Relaxed structures: V5RuSi2

In V5RuSi2, every Ru atom was replaced by Co, Ni, Os or Ir. Each began in the structure of V5RuSi2, and the atoms and the lattice relaxed within its symmetry.

V5RuSi2 (P-4m2), relaxed in PBEsol:
{"group": "P-4m2", "cell": {"a": 4.617, "c": 4.69}, "sites": [["Ru", "1d", 0, 0, 0.5], ["Si", "2g", 0, 0.5, 0.758], ["V", "1a", 0, 0, 0], ["V", "4k", 0.2511, 0.5, 0.2493]]}

V5CoSi2 (P-4m2), relaxed in PBEsol:
{"group": "P-4m2", "cell": {"a": 4.576, "c": 4.617}, "sites": [["Co", "1d", 0, 0, 0.5], ["Si", "2g", 0, 0.5, 0.7486], ["V", "1a", 0, 0, 0], ["V", "4k", 0.2498, 0.5, 0.2466]]}

V5NiSi2 (P-4m2), relaxed in PBEsol:
{"group": "P-4m2", "cell": {"a": 4.571, "c": 4.681}, "sites": [["Ni", "1d", 0, 0, 0.5], ["Si", "2g", 0, 0.5, 0.7489], ["V", "1a", 0, 0, 0], ["V", "4k", 0.2486, 0.5, 0.2438]]}

V5OsSi2 (P-4m2), relaxed in PBEsol:
{"group": "P-4m2", "cell": {"a": 4.61, "c": 4.727}, "sites": [["Os", "1d", 0, 0, 0.5], ["Si", "2g", 0, 0.5, 0.7593], ["V", "1a", 0, 0, 0], ["V", "4k", 0.2506, 0.5, 0.2502]]}

V5IrSi2 (P-4m2), relaxed in PBEsol:
{"group": "P-4m2", "cell": {"a": 4.61, "c": 4.742}, "sites": [["Ir", "1d", 0, 0, 0.5], ["Si", "2g", 0, 0.5, 0.7599], ["V", "1a", 0, 0, 0], ["V", "4k", 0.2514, 0.5, 0.2477]]}
